Relaxed structures from a DFT study of CH2C(O)CHC(C)O adsorbed on Mo(321)

They can include metastable forms and reference structures, such as a clean host or a free molecule. Learned potentials proposed many of the starting structures, and made any amorphous part.

A slab (C5H3Mo66O2), relaxed in rev-vdW-DF2 with the first 30 atoms held:
76
Lattice="9.9571 0 0 -1.9914 11.1768 0 0 0 25" pbc="T T F"
Mo 0 0 6
Mo 7.966 1.863 6
Mo 5.974 3.726 6
Mo 3.983 5.588 6
Mo 1.991 7.451 6
Mo 0 9.314 6
Mo 2.987 0.532 6.841
Mo 0.996 2.395 6.841
Mo 8.961 4.258 6.841
Mo 6.97 6.121 6.841
Mo 4.978 7.983 6.841
Mo 2.987 9.846 6.841
Mo 5.974 1.065 7.683
Mo 3.983 2.927 7.683
Mo 1.991 4.79 7.683
Mo 0 6.653 7.683
Mo 7.966 8.516 7.683
Mo 5.974 10.379 7.683
Mo 8.961 1.597 8.525
Mo 6.97 3.46 8.525
Mo 4.978 5.322 8.525
Mo 2.987 7.185 8.525
Mo 0.996 9.048 8.525
Mo -0.996 10.911 8.525
Mo 3.983 0.266 9.366
Mo 1.991 2.129 9.366
Mo 0 3.992 9.366
Mo 7.966 5.854 9.366
Mo 5.974 7.717 9.366
Mo 3.983 9.58 9.366
Mo 6.989 0.789 10.222
Mo 5.004 2.652 10.205
Mo 3.002 4.526 10.223
Mo 0.995 6.385 10.179
Mo -0.987 8.254 10.224
Mo 6.985 10.117 10.231
Mo 2.009 8.761 11.033
Mo 0.039 1.314 11.081
Mo 8.014 3.167 11.067
Mo 6.018 5.047 11.062
Mo 4.022 6.891 11.066
Mo 0.035 10.624 11.065
Mo 3.024 1.835 11.909
Mo 1.035 3.727 11.927
Mo -0.972 5.591 11.855
Mo 7.017 7.468 11.903
Mo 5.001 9.276 11.931
Mo 3.005 11.162 11.88
Mo 2.01 6.125 12.729
Mo 7.975 0.503 12.792
Mo 6.027 2.351 12.777
Mo 4.063 4.178 12.766
Mo -0.015 7.979 12.752
Mo 7.955 9.871 12.815
Mo 0.966 1.102 13.497
Mo 8.99 2.974 13.498
Mo 7.022 4.813 13.46
Mo 2.88 8.579 13.514
Mo 0.966 10.409 13.485
Mo 5.004 6.578 13.561
Mo 3.962 1.537 14.233
Mo 8.002 7.153 14.212
Mo 2.047 3.519 14.276
Mo -0.05 5.37 14.319
C 3.352 5.425 14.336
Mo 5.849 9.02 14.285
Mo 3.964 10.88 14.311
C 2.464 6.111 15.197
O 5.07 7.392 15.565
O 1.446 5.324 15.741
C 2.658 7.484 15.691
C 3.929 8.083 15.851
H 1.807 7.949 16.195
C 4.225 9.472 16.217
H 3.361 10.041 16.607
H 5.084 9.564 16.899

A slab (C5H3Mo66O2), relaxed in rev-vdW-DF2 with the first 30 atoms held:
76
Lattice="9.9571 0 0 -1.9914 11.1768 0 0 0 25" pbc="T T F"
Mo 0 0 6
Mo 7.966 1.863 6
Mo 5.974 3.726 6
Mo 3.983 5.588 6
Mo 1.991 7.451 6
Mo 0 9.314 6
Mo 2.987 0.532 6.841
Mo 0.996 2.395 6.841
Mo 8.961 4.258 6.841
Mo 6.97 6.121 6.841
Mo 4.978 7.983 6.841
Mo 2.987 9.846 6.841
Mo 5.974 1.065 7.683
Mo 3.983 2.927 7.683
Mo 1.991 4.79 7.683
Mo 0 6.653 7.683
Mo 7.966 8.516 7.683
Mo 5.974 10.379 7.683
Mo 8.961 1.597 8.525
Mo 6.97 3.46 8.525
Mo 4.978 5.322 8.525
Mo 2.987 7.185 8.525
Mo 0.996 9.048 8.525
Mo -0.996 10.911 8.525
Mo 3.983 0.266 9.366
Mo 1.991 2.129 9.366
Mo 0 3.992 9.366
Mo 7.966 5.854 9.366
Mo 5.974 7.717 9.366
Mo 3.983 9.58 9.366
Mo 6.988 0.79 10.21
Mo 4.998 2.651 10.213
Mo 3.002 4.514 10.231
Mo 0.995 6.393 10.178
Mo -0.977 8.252 10.211
Mo 6.992 10.12 10.215
Mo 0.044 1.307 11.074
Mo 8.013 3.166 11.069
Mo 6.01 5.04 11.072
Mo 4.022 6.907 11.066
Mo 2.007 8.764 11.089
Mo 0.035 10.616 11.067
Mo 3.027 1.797 11.927
Mo 1.026 3.7 11.919
Mo -0.984 5.588 11.865
Mo 7.017 7.467 11.869
Mo 5.019 9.287 11.898
Mo 3.034 11.145 11.908
Mo 2.022 6.084 12.714
Mo 0.017 7.976 12.743
Mo 7.992 0.535 12.768
Mo 6.018 2.373 12.768
Mo 4.047 4.17 12.807
Mo 7.978 9.856 12.754
Mo 0.974 1.083 13.498
Mo 8.987 2.944 13.497
Mo 7.014 4.831 13.467
Mo 4.951 6.636 13.518
Mo 2.93 8.567 13.598
Mo 0.969 10.382 13.679
Mo 3.972 1.541 14.239
Mo 7.806 7.242 14.229
Mo 5.954 9.017 14.227
Mo 3.996 10.89 14.216
Mo 2.022 3.506 14.29
Mo -0.004 5.337 14.276
C 3.379 5.545 14.367
O -0.144 7.388 14.983
C 2.273 6.077 15.096
C 0.902 8.177 15.416
C 2.18 7.512 15.508
O 1.462 5.084 15.72
C 0.565 9.52 15.779
H -0.485 9.676 16.045
H 2.837 7.847 16.321
H 1.279 10.008 16.451

A slab (C5H3Mo66O2), relaxed in rev-vdW-DF2 with the first 30 atoms held:
76
Lattice="9.9571 0 0 -1.9914 11.1768 0 0 0 25" pbc="T T F"
Mo 0 0 6
Mo 7.966 1.863 6
Mo 5.974 3.726 6
Mo 3.983 5.588 6
Mo 1.991 7.451 6
Mo 0 9.314 6
Mo 2.987 0.532 6.841
Mo 0.996 2.395 6.841
Mo 8.961 4.258 6.841
Mo 6.97 6.121 6.841
Mo 4.978 7.983 6.841
Mo 2.987 9.846 6.841
Mo 5.974 1.065 7.683
Mo 3.983 2.927 7.683
Mo 1.991 4.79 7.683
Mo 0 6.653 7.683
Mo 7.966 8.516 7.683
Mo 5.974 10.379 7.683
Mo 8.961 1.597 8.525
Mo 6.97 3.46 8.525
Mo 4.978 5.322 8.525
Mo 2.987 7.185 8.525
Mo 0.996 9.048 8.525
Mo -0.996 10.911 8.525
Mo 3.983 0.266 9.366
Mo 1.991 2.129 9.366
Mo 0 3.992 9.366
Mo 7.966 5.854 9.366
Mo 5.974 7.717 9.366
Mo 3.983 9.58 9.366
Mo 6.989 0.79 10.225
Mo 5.004 2.654 10.208
Mo 3.003 4.527 10.225
Mo 0.996 6.385 10.179
Mo -0.985 8.252 10.216
Mo 6.983 10.118 10.225
Mo 2.011 8.761 11.031
Mo 0.038 1.316 11.079
Mo 8.01 3.167 11.071
Mo 6.012 5.047 11.068
Mo 4.023 6.891 11.076
Mo 0.034 10.624 11.058
Mo 3.023 1.837 11.909
Mo 1.035 3.726 11.927
Mo -0.978 5.589 11.853
Mo 7.014 7.468 11.896
Mo 5.002 9.283 11.93
Mo 3.007 11.163 11.875
Mo 2.006 6.116 12.726
Mo -0.013 7.974 12.745
Mo 7.972 0.496 12.804
Mo 6.023 2.339 12.783
Mo 4.059 4.181 12.779
Mo 7.978 9.879 12.791
Mo 0.963 1.106 13.5
Mo 8.984 2.967 13.492
Mo 7.012 4.822 13.463
Mo 2.863 8.592 13.517
Mo 0.966 10.409 13.474
Mo 4.997 6.597 13.584
Mo 3.957 1.524 14.23
Mo 8.006 7.156 14.215
Mo 5.923 9.01 14.242
Mo 2.043 3.519 14.279
Mo -0.069 5.368 14.313
C 3.348 5.439 14.345
Mo 3.928 10.824 14.361
C 2.431 6.103 15.192
O 4.958 7.537 15.548
O 1.431 5.287 15.733
C 2.561 7.484 15.683
C 3.79 8.16 15.868
H 1.677 7.906 16.168
C 3.964 9.543 16.305
H 3.078 9.991 16.784
H 4.861 9.678 16.93

A slab (C5H3Mo66O2), relaxed in rev-vdW-DF2 with the first 30 atoms held:
76
Lattice="9.9571 0 0 -1.9914 11.1768 0 0 0 25" pbc="T T F"
Mo 0 0 6
Mo 7.966 1.863 6
Mo 5.974 3.726 6
Mo 3.983 5.588 6
Mo 1.991 7.451 6
Mo 0 9.314 6
Mo 2.987 0.532 6.841
Mo 0.996 2.395 6.841
Mo 8.961 4.258 6.841
Mo 6.97 6.121 6.841
Mo 4.978 7.983 6.841
Mo 2.987 9.846 6.841
Mo 5.974 1.065 7.683
Mo 3.983 2.927 7.683
Mo 1.991 4.79 7.683
Mo 0 6.653 7.683
Mo 7.966 8.516 7.683
Mo 5.974 10.379 7.683
Mo 8.961 1.597 8.525
Mo 6.97 3.46 8.525
Mo 4.978 5.322 8.525
Mo 2.987 7.185 8.525
Mo 0.996 9.048 8.525
Mo -0.996 10.911 8.525
Mo 3.983 0.266 9.366
Mo 1.991 2.129 9.366
Mo 0 3.992 9.366
Mo 7.966 5.854 9.366
Mo 5.974 7.717 9.366
Mo 3.983 9.58 9.366
Mo 6.994 0.804 10.213
Mo 4.996 2.66 10.205
Mo 3.004 4.519 10.21
Mo 1.009 6.381 10.207
Mo -0.987 8.242 10.203
Mo 6.984 10.108 10.207
Mo 0.049 1.299 11.082
Mo 8.008 3.169 11.066
Mo 6.018 5.03 11.069
Mo 4.024 6.907 11.076
Mo 2.033 8.766 11.084
Mo 0.042 10.606 11.09
Mo 3.025 1.825 11.917
Mo 1.02 3.706 11.897
Mo -0.976 5.542 11.9
Mo 6.979 7.448 11.873
Mo 5.041 9.311 11.854
Mo 3.034 11.156 11.895
Mo 7.978 0.53 12.737
Mo 2.034 6.058 12.745
Mo 0.041 7.896 12.735
Mo 7.986 9.823 12.749
Mo 5.998 2.383 12.76
Mo 4.026 4.248 12.751
Mo 8.942 2.927 13.503
Mo 6.979 4.791 13.483
Mo 4.968 6.667 13.475
Mo 0.966 1.161 13.551
Mo 2.96 8.505 13.563
Mo 0.947 10.386 13.638
Mo 3.997 1.601 14.234
Mo 1.978 3.438 14.226
Mo 7.928 7.22 14.215
Mo 3.939 10.926 14.195
Mo 0.073 5.304 14.329
Mo 5.956 9.073 14.293
C 1.129 8.52 14.559
O -0.973 10.463 14.672
C 0.184 7.796 15.356
C -1.671 9.594 15.501
O 0.469 6.542 15.836
C -1.056 8.353 15.895
C 7.025 10.057 16.015
H 6.911 11.145 16.055
H 8.543 7.904 16.828
H 6.687 9.528 16.918
